Relaxed structures: R-3 MgTiO3(01-12) on P21/c TaON(100)

1 cell of MgTiO3(01-12) on 1 of TaON(100), with [2-1-10] along [010]; the film is strained by −0.3% and −5.0% in the plane and +2.5% along its normal. The learned potential PET-MAD placed the film on the substrate, for up to three pairs of terminations. DFT then relaxed up to 6 Å on each side of the interface, with the rest of the substrate held and the rest of the film rigid, and the same atoms of each slab alone.

The interface (10 Mg, 16 N, 46 O, 16 Ta and 10 Ti atoms), relaxed in r2SCAN+rVV10:
98
Lattice="5.0313 0 0 0 5.1739 0 0 0 51.2" pbc="T T F"
O 1.169 0.209 6.861
O 1.349 2.797 6.861
Ta 2.158 1.401 8.003
Ta 0.357 3.987 8.006
N 3.767 0.172 8.594
N 3.779 2.757 8.596
N 1.295 0.059 9.348
N 1.22 2.645 9.349
Ta 4.754 1.399 9.963
Ta 2.793 3.986 9.961
O 3.395 2.288 11.089
O 4.152 4.875 11.088
O 0.858 1.373 11.742
O 1.659 3.96 11.74
Ta 2.291 2.242 12.845
Ta 0.225 4.829 12.845
N 3.742 0.995 13.576
N 3.805 3.582 13.576
N 1.29 0.886 14.136
N 1.226 3.473 14.136
Ta 4.807 2.226 14.867
Ta 2.74 4.813 14.867
O 4.168 0.496 15.991
O 3.379 3.083 15.991
O 0.864 2.208 16.609
O 1.652 4.795 16.609
Ta 0.225 0.478 17.733
Ta 2.291 3.065 17.733
N 3.742 1.818 18.464
N 3.805 4.405 18.464
N 1.29 1.709 19.024
N 1.226 4.296 19.024
Ta 2.74 0.463 19.755
Ta 4.807 3.049 19.755
O 4.173 1.32 20.869
O 3.377 3.898 20.874
O 1.653 0.439 21.502
O 0.873 3.029 21.505
Ta 0.23 1.302 22.613
Ta 2.297 3.872 22.628
N 3.813 0.054 23.285
N 3.748 2.632 23.33
N 1.299 2.516 23.945
N 1.22 5.115 23.932
Ta 2.753 1.244 24.595
Ta 4.809 3.881 24.666
O 3.356 4.708 25.61
O 4.151 2.093 25.68
O 0.683 3.851 26.576
O 1.748 1.312 26.736
Ti 0.169 2.105 27.226
Mg 2.438 4.613 27.266
O 4.085 0.744 28.034
O 3.561 3.227 28.133
Ti 2.678 1.814 28.826
Mg 5.022 4.425 28.863
O 0.914 2.552 29.032
O 1.838 5.136 29.244
O 3.263 1.703 30.577
O 4.248 4.295 30.728
Mg 0.081 2.426 30.938
Ti 2.548 4.999 30.972
O 1.56 3.64 31.743
O 1.051 0.948 31.832
Mg 2.557 2.162 32.616
Ti 0.047 4.767 32.615
O 3.379 0.284 32.889
O 4.396 2.891 33.021
O 0.734 4.647 34.355
O 1.749 2.084 34.488
Mg 2.57 0.207 34.759
Ti 0.05 2.776 34.76
O 4.077 1.429 35.543
O 3.566 3.893 35.618
Ti 2.563 2.547 36.401
Mg 0.042 5.116 36.402
O 0.863 3.238 36.674
O 1.881 0.671 36.806
O 3.25 2.427 38.14
O 4.264 5.038 38.273
Ti 2.565 0.556 38.545
Mg 0.054 3.161 38.544
O 1.561 4.383 39.328
O 1.057 1.691 39.397
Ti 0.064 0.335 40.179
Mg 2.559 2.891 40.173
O 3.393 1.029 40.451
O 4.384 3.638 40.617
O 0.759 0.246 41.885
O 1.76 2.841 42.044
Mg 2.636 0.863 42.341
Ti 5 3.563 42.372
O 4.139 2.13 43.126
O 3.643 4.618 43.293
Ti 2.4 3.131 43.792
Mg 0.185 0.685 43.908
O 0.933 4.058 44.188
O 1.909 1.519 44.356

The strained slab of R-3 MgTiO3(01-12) alone (10 Mg, 30 O and 10 Ti atoms), relaxed in r2SCAN+rVV10:
50
Lattice="5.0313 0 0 0 5.1739 0 0 0 30.72" pbc="T T F"
O 0.689 3.824 6.58
O 1.683 1.274 6.747
Mg 2.425 4.647 7.015
Ti 0.217 2.201 7.141
O 4.005 0.718 7.64
O 3.502 3.209 7.818
Ti 2.646 1.772 8.559
Mg 5.004 4.471 8.591
O 0.854 2.497 8.892
O 1.841 5.09 9.052
O 3.26 1.69 10.317
O 4.249 4.301 10.485
Mg 0.052 2.435 10.76
Ti 2.546 4.995 10.757
O 1.555 3.639 11.539
O 1.048 0.951 11.62
Mg 2.555 2.166 12.395
Ti 0.045 4.771 12.394
O 3.376 0.289 12.667
O 4.394 2.895 12.8
O 0.731 4.652 14.133
O 1.746 2.088 14.267
Mg 2.568 0.211 14.538
Ti 0.047 2.78 14.539
O 4.074 1.434 15.322
O 3.563 3.897 15.397
Ti 2.561 2.551 16.18
Mg 0.039 5.12 16.181
O 0.861 3.243 16.453
O 1.878 0.676 16.585
O 3.247 2.432 17.919
O 4.262 5.042 18.052
Ti 2.563 0.56 18.324
Mg 0.052 3.166 18.323
O 1.559 4.388 19.107
O 1.054 1.695 19.176
Ti 0.061 0.34 19.958
Mg 2.556 2.895 19.952
O 3.39 1.033 20.23
O 4.381 3.642 20.396
O 0.757 0.251 21.663
O 1.757 2.845 21.823
Mg 2.633 0.868 22.12
Ti 4.998 3.567 22.151
O 4.137 2.134 22.905
O 3.64 4.623 23.072
Ti 2.397 3.136 23.571
Mg 0.182 0.69 23.687
O 0.93 4.063 23.967
O 1.906 1.524 24.135
